Relaxed structures from a DFT study of these cases:
- bis(cyclopentadienyl)dihydridomolybdenum adsorbed on AlN(0001), with NH2 on three in four of the top Al atoms and NH3 on the rest
- the reaction N-H* + MoCp2H2 → N-MoH2(C5H5)* + CpH (MoCp2H2 = bis(cyclopentadienyl)dihydridomolybdenum) on AlN(0001), with NH2 on three in four of the top Al atoms and NH3 on the rest
- the reaction N-H* + MoCp2H2 → N-MoH(C5H5)2* + H2 (MoCp2H2 = bis(cyclopentadienyl)dihydridomolybdenum) on AlN(0001), with NH2 on three in four of the top Al atoms and NH3 on the rest

They can include metastable forms and reference structures, such as a clean host or a free molecule. Learned potentials proposed many of the starting structures, and made any amorphous part.

A slab (Al48C10H48MoN60), relaxed in r2SCAN+rVV10 with the first 57 atoms held:
167
Lattice="10.7517 0 0 -5.3759 9.3113 0 0 0 32.5" pbc="T T F"
H 1.787 0.009 6
H -0.886 1.552 6
H 1.786 3.095 6
H 7.163 3.113 6
H 4.49 4.656 6
H 1.787 6.216 6
H 7.163 6.199 6
H -0.885 7.759 6
H 1.787 9.303 6
N 7.169 0.002 7.022
N 4.48 1.552 7.023
N 9.854 1.552 7.022
N 1.793 3.106 7.022
N 7.169 3.103 7.022
N -0.896 4.656 7.023
N 4.478 4.656 7.022
N -3.583 6.209 7.023
N 1.793 6.206 7.022
N -0.897 7.76 7.023
N 4.48 7.759 7.023
N -3.583 9.31 7.023
Al 3.621 0.063 7.587
Al 0.896 1.552 7.617
Al 6.199 1.552 7.587
Al 3.62 3.04 7.587
Al -1.755 3.167 7.587
Al 0.823 4.656 7.587
Al 6.272 4.656 7.617
Al -1.755 6.144 7.587
Al 3.62 6.271 7.587
Al 0.896 7.76 7.617
Al 6.199 7.759 7.587
Al 3.621 9.248 7.587
N 3.584 0 9.482
N 8.96 0 9.482
N 0.896 1.552 9.482
N 6.272 1.552 9.482
N -1.792 3.104 9.482
N 3.584 3.104 9.482
N 0.896 4.656 9.482
N 6.272 4.656 9.482
N -1.792 6.208 9.482
N 3.584 6.208 9.482
N -4.48 7.759 9.482
N 0.896 7.759 9.482
Al 1.792 0 10.07
Al 7.168 0 10.07
Al -0.896 1.552 10.07
Al 4.48 1.552 10.07
Al 1.792 3.104 10.07
Al 7.168 3.104 10.07
Al -0.896 4.656 10.07
Al 4.48 4.656 10.07
Al -3.584 6.208 10.07
Al 1.792 6.208 10.07
Al -0.896 7.759 10.07
Al 4.48 7.759 10.07
N 1.791 0.007 11.947
N 4.483 4.652 11.949
N 7.163 6.204 11.945
N -0.889 7.757 11.946
N -0.893 1.549 11.953
N 4.481 1.554 11.958
N 1.786 3.103 11.95
N 7.169 3.108 11.951
N -0.895 4.653 11.958
N 1.792 6.213 11.95
N 4.479 7.76 11.957
N 1.788 9.31 11.952
Al 8.954 0.003 12.569
Al 0.895 1.554 12.584
Al 6.278 1.556 12.567
Al 3.575 3.108 12.563
Al 8.959 3.096 12.569
Al 0.903 4.661 12.567
Al 6.271 4.655 12.58
Al -1.797 6.211 12.552
Al 3.585 6.2 12.563
Al -4.473 7.762 12.553
Al 0.898 7.76 12.582
Al -1.792 9.304 12.554
N 3.563 3.101 14.446
N -1.802 6.209 14.427
N 3.596 6.196 14.443
N -4.47 7.766 14.429
N -1.789 9.298 14.43
N 0.896 1.552 14.465
N 6.275 1.565 14.452
N -1.785 3.093 14.456
N 0.902 4.673 14.451
N 6.27 4.657 14.457
N 0.897 7.761 14.461
N 3.572 9.307 14.456
Al 4.473 1.552 14.965
Al -0.898 4.662 14.971
Al 4.489 7.754 14.97
Al 1.802 0.001 15.062
Al 7.154 0.006 15.091
Al 9.859 1.536 15.093
Al 1.771 3.11 15.088
Al 7.173 3.116 15.093
Al 4.481 4.633 15.08
Al 1.809 6.226 15.08
Al 7.161 6.211 15.06
Al -0.896 7.746 15.063
N 7.005 0.041 16.941
N 1.877 0.058 16.931
N 4.426 1.413 16.885
N 9.907 1.378 16.938
N 1.593 3.143 16.933
N 7.308 3.208 16.937
N 4.526 4.514 16.906
N -0.905 4.732 16.904
N 7.067 6.208 16.926
N 1.99 6.344 16.923
N -0.845 7.611 16.926
N 4.583 7.737 16.903
H 3.528 0.95 17.142
H 1.026 0.524 17.247
H 5.218 0.81 17.155
H -0.108 4.182 17.248
H -1.788 4.331 17.237
H 7.115 5.224 17.199
H -0.844 5.738 17.175
H 5.411 7.173 17.182
H -0.001 8.08 17.246
H 4.692 8.708 17.22
H 2.679 5.69 17.282
H 3.711 7.335 17.263
H 7.201 0.894 17.444
H 9.079 1.102 17.445
H 4.519 2.299 17.375
H 7.998 2.626 17.391
H 1.912 3.973 17.413
H -2.881 6.624 17.383
H -1.595 8.086 17.414
H -3.55 8.452 17.361
H 1.989 8.549 17.444
H -0.326 2.073 17.461
H 1.897 2.346 17.477
H 6.468 3.236 17.502
H 3.855 4.061 17.505
H 5.164 5.056 17.468
H 1.185 6.358 17.535
H 5.481 0.184 19.338
H 2.848 0.64 19.299
H 5.604 2.626 19.405
H 3.499 2.999 19.417
H 6.287 4.982 19.478
H 3.659 5.451 19.515
C 4.887 0.511 20.177
C 3.494 0.756 20.158
C 5.629 4.809 20.316
C 4.238 5.059 20.337
Mo 4.553 2.767 20.713
C 5.381 0.788 21.481
C 3.091 1.189 21.453
C 6.015 4.282 21.579
C 3.725 4.693 21.611
H 6.399 0.662 21.811
H 2.082 1.409 21.76
H 7.019 4.033 21.88
H 2.704 4.804 21.939
C 4.263 1.199 22.277
C 4.832 4.218 22.387
H 4.293 1.441 23.327
H 4.79 3.902 23.417

A slab (Al48C5H42MoN60), relaxed in r2SCAN+rVV10 with the first 57 atoms held:
156
Lattice="10.7517 0 0 -5.3759 9.3113 0 0 0 32.5" pbc="T T F"
H 1.787 0.009 6
H -0.886 1.552 6
H 1.786 3.095 6
H 7.163 3.113 6
H 4.49 4.656 6
H 1.787 6.216 6
H 7.163 6.199 6
H -0.885 7.759 6
H 1.787 9.303 6
N 7.169 0.002 7.022
N 4.48 1.552 7.023
N 9.854 1.552 7.022
N 1.793 3.106 7.022
N 7.169 3.103 7.022
N -0.896 4.656 7.023
N 4.478 4.656 7.022
N -3.583 6.209 7.023
N 1.793 6.206 7.022
N -0.897 7.76 7.023
N 4.48 7.759 7.023
N -3.583 9.31 7.023
Al 3.621 0.063 7.587
Al 0.896 1.552 7.617
Al 6.199 1.552 7.587
Al 3.62 3.04 7.587
Al -1.755 3.167 7.587
Al 0.823 4.656 7.587
Al 6.272 4.656 7.617
Al -1.755 6.144 7.587
Al 3.62 6.271 7.587
Al 0.896 7.76 7.617
Al 6.199 7.759 7.587
Al 3.621 9.248 7.587
N 3.584 0 9.482
N 8.96 0 9.482
N 0.896 1.552 9.482
N 6.272 1.552 9.482
N -1.792 3.104 9.482
N 3.584 3.104 9.482
N 0.896 4.656 9.482
N 6.272 4.656 9.482
N -1.792 6.208 9.482
N 3.584 6.208 9.482
N -4.48 7.759 9.482
N 0.896 7.759 9.482
Al 1.792 0 10.07
Al 7.168 0 10.07
Al -0.896 1.552 10.07
Al 4.48 1.552 10.07
Al 1.792 3.104 10.07
Al 7.168 3.104 10.07
Al -0.896 4.656 10.07
Al 4.48 4.656 10.07
Al -3.584 6.208 10.07
Al 1.792 6.208 10.07
Al -0.896 7.759 10.07
Al 4.48 7.759 10.07
N 1.788 0.004 11.943
N 1.79 3.099 11.947
N -0.9 4.652 11.945
N 1.794 6.213 11.947
N -0.889 7.757 11.948
N 4.485 1.557 11.956
N 9.854 1.552 11.953
N 7.168 3.109 11.957
N 4.485 4.659 11.954
N 7.166 6.201 11.951
N 4.479 7.757 11.961
N 1.79 9.309 11.955
Al 0.891 4.66 12.54
Al -1.794 9.309 12.544
Al 8.957 0.003 12.569
Al 0.891 1.55 12.571
Al 6.281 1.556 12.573
Al -1.792 3.105 12.582
Al 3.583 3.111 12.56
Al 6.272 4.654 12.593
Al -1.791 6.204 12.563
Al 3.581 6.202 12.571
Al -4.471 7.758 12.558
Al 0.899 7.758 12.58
N 3.58 0.005 14.412
N 0.891 1.554 14.448
N 3.576 3.112 14.446
N 0.893 4.663 14.402
N -1.785 6.205 14.436
N -4.468 7.761 14.437
N 6.279 1.555 14.461
N -1.784 3.104 14.468
N 6.268 4.654 14.478
N 3.576 6.201 14.468
N 0.904 7.749 14.464
N 3.582 9.303 14.457
Al 4.476 1.549 14.971
Al 1.763 3.122 15.006
Al -0.904 7.764 15.044
Al 4.492 7.753 14.98
Al 1.802 0.009 15.061
Al -0.894 1.547 15.086
Al 7.183 3.112 15.112
Al 4.481 4.65 15.101
Al -0.874 4.656 15.062
Al -3.567 6.208 15.069
Al 1.773 6.182 15.058
Al 1.789 9.303 15.083
N 1.87 0.123 16.918
N 7.052 0.057 16.937
N 9.913 1.39 16.927
N 4.428 1.55 16.912
N 1.789 3.193 16.881
N -0.751 4.754 16.941
N 7.124 6.247 16.934
N -0.861 7.79 16.886
N 4.688 7.78 16.925
N 7.255 3.155 16.952
N 4.557 4.573 16.951
N 1.742 6.082 16.961
H 2.755 3.378 17.115
H -0.902 5.759 17.114
H 5.566 7.243 17.145
H 3.522 1.128 17.203
H 7.223 5.277 17.242
H -0.029 8.307 17.174
H 4.798 8.774 17.189
H 1.004 0.546 17.252
H 5.196 0.98 17.273
H 7.154 1.002 17.296
H 9.037 1.113 17.347
H 1.661 2.265 17.269
H 4.529 2.515 17.252
H -1.585 4.302 17.304
H 2.68 6.166 17.328
H -2.818 6.7 17.344
H 1.195 6.855 17.329
H -1.622 8.275 17.343
H 5.34 5.079 17.351
H -3.451 8.564 17.432
H -0.451 2.132 17.51
H 8.022 2.781 17.489
H 6.458 3.328 17.545
H 3.939 7.389 17.481
H 3.801 4.665 17.624
H 2.157 8.74 17.565
Mo 0.903 4.53 18.489
H 0.416 2.944 18.833
H 2.512 4.14 18.916
H -0.47 7.024 19.125
C -0.038 6.168 19.617
H -1.755 4.725 19.76
C -0.723 4.958 19.971
H 2.105 6.757 20.005
C 1.317 6.024 20.079
C 0.179 4.123 20.686
C 1.425 4.769 20.752
H -0.043 3.147 21.083
H 2.313 4.373 21.215

A slab (Al48C10H46MoN60), relaxed in r2SCAN+rVV10 with the first 57 atoms held:
165
Lattice="10.7517 0 0 -5.3759 9.3113 0 0 0 32.5" pbc="T T F"
H 1.787 0.009 6
H -0.886 1.552 6
H 1.786 3.095 6
H 7.163 3.113 6
H 4.49 4.656 6
H 1.787 6.216 6
H 7.163 6.199 6
H -0.885 7.759 6
H 1.787 9.303 6
N 7.169 0.002 7.022
N 4.48 1.552 7.023
N 9.854 1.552 7.022
N 1.793 3.106 7.022
N 7.169 3.103 7.022
N -0.896 4.656 7.023
N 4.478 4.656 7.022
N -3.583 6.209 7.023
N 1.793 6.206 7.022
N -0.897 7.76 7.023
N 4.48 7.759 7.023
N -3.583 9.31 7.023
Al 3.621 0.063 7.587
Al 0.896 1.552 7.617
Al 6.199 1.552 7.587
Al 3.62 3.041 7.587
Al -1.755 3.167 7.587
Al 0.823 4.656 7.587
Al 6.272 4.656 7.617
Al -1.755 6.144 7.587
Al 3.62 6.271 7.587
Al 0.896 7.76 7.617
Al 6.199 7.759 7.587
Al 3.621 9.248 7.587
N 3.584 0 9.482
N 8.96 0 9.482
N 0.896 1.552 9.482
N 6.272 1.552 9.482
N -1.792 3.104 9.482
N 3.584 3.104 9.482
N 0.896 4.656 9.482
N 6.272 4.656 9.482
N -1.792 6.207 9.482
N 3.584 6.207 9.482
N -4.48 7.759 9.482
N 0.896 7.759 9.482
Al 1.792 0 10.07
Al 7.168 0 10.07
Al -0.896 1.552 10.07
Al 4.48 1.552 10.07
Al 1.792 3.104 10.07
Al 7.168 3.104 10.07
Al -0.896 4.656 10.07
Al 4.48 4.656 10.07
Al -3.584 6.207 10.07
Al 1.792 6.207 10.07
Al -0.896 7.759 10.07
Al 4.48 7.759 10.07
N 1.792 0.006 11.948
N -0.891 1.553 11.947
N 7.164 3.106 11.945
N 7.165 6.204 11.94
N -0.886 7.759 11.949
N 4.479 1.548 11.954
N 1.788 3.104 11.956
N -0.888 4.655 11.963
N 4.478 4.659 11.96
N 1.791 6.211 11.95
N 4.477 7.759 11.959
N 1.785 9.303 11.955
Al 8.955 0.009 12.558
Al 0.896 1.552 12.583
Al 6.274 1.55 12.561
Al 3.579 3.098 12.555
Al 8.955 3.098 12.555
Al 0.912 4.665 12.586
Al 6.277 4.657 12.563
Al -1.796 6.216 12.551
Al 3.569 6.213 12.572
Al 0.898 7.747 12.603
Al -4.472 7.761 12.553
Al -1.791 9.301 12.564
N 8.956 0.016 14.432
N 6.272 1.555 14.439
N 3.587 3.097 14.44
N 8.942 3.102 14.434
N 6.269 4.657 14.44
N -1.807 6.213 14.42
N -4.469 7.758 14.425
N -1.789 9.298 14.444
N 0.895 1.551 14.462
N 0.913 4.669 14.479
N 3.575 6.218 14.471
N 0.899 7.735 14.487
Al -0.908 4.659 14.935
Al 4.483 1.539 14.991
Al 4.478 4.664 14.969
Al 4.49 7.782 14.965
Al 1.794 -0.001 15.069
Al -0.9 1.559 15.081
Al 1.787 3.097 15.087
Al 7.157 3.105 15.075
Al 7.164 6.201 15.068
Al -0.898 7.746 15.092
Al 1.786 9.304 15.065
Al 1.799 6.212 15.224
N -0.887 4.679 16.847
N 1.888 0.043 16.925
N 7.084 0.034 16.905
N 4.46 1.339 16.929
N 9.879 1.502 16.937
N 6.954 3.033 16.921
N 1.789 3.105 16.917
N 4.472 4.482 16.89
N 7.08 6.21 16.916
N -0.935 7.593 16.927
N 4.584 7.838 16.881
H 3.663 3.875 17.08
H 5.348 3.969 17.132
H -0.005 4.258 17.145
N 1.886 6.206 17.103
H 5.28 0.74 17.159
H 3.559 0.857 17.156
H -0.923 5.66 17.178
H 5.455 7.37 17.182
H 4.595 8.832 17.177
H 7.915 0.4 17.35
H -0.098 2.048 17.308
H 6.887 2.099 17.312
H -1.627 4.159 17.302
H 3.776 7.373 17.31
H -3.45 8.429 17.34
H 1.601 8.415 17.299
H 1.088 0.484 17.365
H 9.057 1.878 17.395
H 6.704 5.442 17.448
H -2.82 6.508 17.381
H -0.05 7.415 17.394
H 4.539 2.161 17.512
H 1.959 2.295 17.495
H 1.91 3.942 17.478
H 4.298 5.261 17.536
H -1.466 8.212 17.52
H 7.394 3.621 17.615
H 0.481 4.3 18.801
Mo 2.113 6.198 18.909
H 2.912 4.713 19.133
H 3.154 8.914 19.064
H -1.309 6.318 19.336
C 0.405 4.883 19.717
H 4.918 6.966 19.74
C 2.947 8.066 19.695
C -0.845 5.594 19.995
C 3.882 7.028 20.039
C 1.748 7.864 20.466
H 0.87 8.491 20.475
C 0.626 4.053 20.902
H 1.447 3.357 21.007
C 3.263 6.25 21.076
C -1.258 5.284 21.261
C 1.99 6.765 21.328
H 3.689 5.374 21.538
C -0.351 4.309 21.819
H -2.106 5.714 21.779
H 1.26 6.329 21.992
H -0.435 3.873 22.805

A slab (Al48C10H48MoN60), relaxed in r2SCAN+rVV10 with the first 57 atoms held:
167
Lattice="10.7517 0 0 -5.3759 9.3113 0 0 0 32.5" pbc="T T F"
H 1.787 0.009 6
H -0.886 1.552 6
H 1.786 3.095 6
H 7.163 3.113 6
H 4.49 4.656 6
H 1.787 6.216 6
H 7.163 6.199 6
H -0.885 7.759 6
H 1.787 9.303 6
N 7.169 0.002 7.022
N 4.48 1.552 7.023
N 9.854 1.552 7.022
N 1.793 3.106 7.022
N 7.169 3.103 7.022
N -0.896 4.656 7.023
N 4.478 4.656 7.022
N -3.583 6.209 7.023
N 1.793 6.206 7.022
N -0.897 7.76 7.023
N 4.48 7.759 7.023
N -3.583 9.31 7.023
Al 3.621 0.063 7.587
Al 0.896 1.552 7.617
Al 6.199 1.552 7.587
Al 3.62 3.041 7.587
Al -1.755 3.167 7.587
Al 0.823 4.656 7.587
Al 6.272 4.656 7.617
Al -1.755 6.144 7.587
Al 3.62 6.271 7.587
Al 0.896 7.76 7.617
Al 6.199 7.759 7.587
Al 3.621 9.248 7.587
N 3.584 0 9.482
N 8.96 0 9.482
N 0.896 1.552 9.482
N 6.272 1.552 9.482
N -1.792 3.104 9.482
N 3.584 3.104 9.482
N 0.896 4.656 9.482
N 6.272 4.656 9.482
N -1.792 6.207 9.482
N 3.584 6.207 9.482
N -4.48 7.759 9.482
N 0.896 7.759 9.482
Al 1.792 0 10.07
Al 7.168 0 10.07
Al -0.896 1.552 10.07
Al 4.48 1.552 10.07
Al 1.792 3.104 10.07
Al 7.168 3.104 10.07
Al -0.896 4.656 10.07
Al 4.48 4.656 10.07
Al -3.584 6.207 10.07
Al 1.792 6.207 10.07
Al -0.896 7.759 10.07
Al 4.48 7.759 10.07
N 1.788 0.005 11.948
N 1.788 3.101 11.948
N 4.485 4.654 11.949
N 1.791 6.213 11.948
N 7.164 6.202 11.949
N -0.89 7.759 11.948
N -0.894 1.551 11.953
N 4.481 1.553 11.958
N 7.167 3.107 11.954
N -0.897 4.654 11.957
N 4.479 7.759 11.956
N 1.79 9.31 11.953
Al 8.956 0.002 12.568
Al 0.895 1.553 12.581
Al 6.278 1.553 12.57
Al 3.578 3.108 12.561
Al 8.958 3.098 12.57
Al 0.901 4.658 12.558
Al 6.271 4.654 12.585
Al -1.795 6.213 12.558
Al 3.582 6.201 12.56
Al -4.475 7.759 12.558
Al 0.898 7.761 12.583
Al -1.795 9.306 12.556
N 3.572 3.106 14.441
N 0.901 4.664 14.436
N -1.796 6.215 14.435
N 3.584 6.197 14.44
N -4.474 7.759 14.435
N -1.797 9.305 14.432
N 0.894 1.554 14.46
N 6.274 1.558 14.459
N -1.787 3.1 14.458
N 6.27 4.652 14.467
N 0.9 7.763 14.462
N 3.58 9.307 14.452
Al 4.473 1.546 14.973
Al -0.895 4.667 14.975
Al 4.485 7.752 14.976
Al 1.793 0 15.069
Al 7.161 0.006 15.093
Al 9.861 1.541 15.085
Al 1.778 3.108 15.073
Al 7.174 3.111 15.095
Al 4.48 4.646 15.073
Al -3.585 6.21 15.074
Al 1.796 6.214 15.07
Al -0.897 7.761 15.072
N 7.122 0.009 16.928
N 1.811 0.069 16.934
N 9.861 1.375 16.931
N 4.328 1.586 16.897
N 1.65 3.148 16.935
N 7.259 3.208 16.943
N 4.477 4.555 16.942
N -0.865 4.719 16.913
N 7.098 6.209 16.935
N 1.853 6.272 16.937
N -0.854 7.711 16.931
N 4.521 7.669 16.915
H 3.423 1.131 17.138
H 0.907 0.457 17.214
H 4.326 2.581 17.183
H -0.019 4.208 17.225
H 7.188 5.238 17.241
H -0.83 5.712 17.206
H 5.369 7.138 17.194
H 3.661 7.197 17.237
H -0.058 8.278 17.226
H 8.969 1.027 17.272
H 1.57 2.218 17.33
H -1.72 4.283 17.274
H 5.305 4.988 17.337
H 1.018 6.736 17.287
H 4.57 8.62 17.291
H 5.055 1.095 17.411
H 7.88 2.553 17.396
H 2.462 3.54 17.4
H 3.714 5.082 17.354
H 1.799 5.351 17.361
H -2.878 6.673 17.393
H -1.633 8.137 17.419
H -3.539 8.477 17.393
H 6.952 0.79 17.541
H -0.55 2.103 17.543
H 6.412 3.247 17.495
H 1.981 8.507 17.478
H 2.788 1.161 19.292
H 4.343 3.349 19.298
H 4.932 0.009 19.398
H 6.185 1.731 19.434
H 1.332 7.657 19.508
H 8.308 0.489 19.572
C 3.321 1.559 20.143
C 4.144 2.711 20.148
C 1.463 8.322 20.347
C 7.684 0.145 20.382
Mo 5.489 0.885 20.721
C 3.331 0.991 21.446
C 4.681 2.884 21.454
C 0.799 8.213 21.599
C 7.566 0.766 21.655
H 2.772 0.124 21.76
H 5.309 3.698 21.777
H 0.121 7.427 21.887
H 8.118 1.628 21.993
C 4.168 1.818 22.263
C 1.258 9.298 22.415
H 4.352 1.682 23.316
H 6.352 0.166 23.44
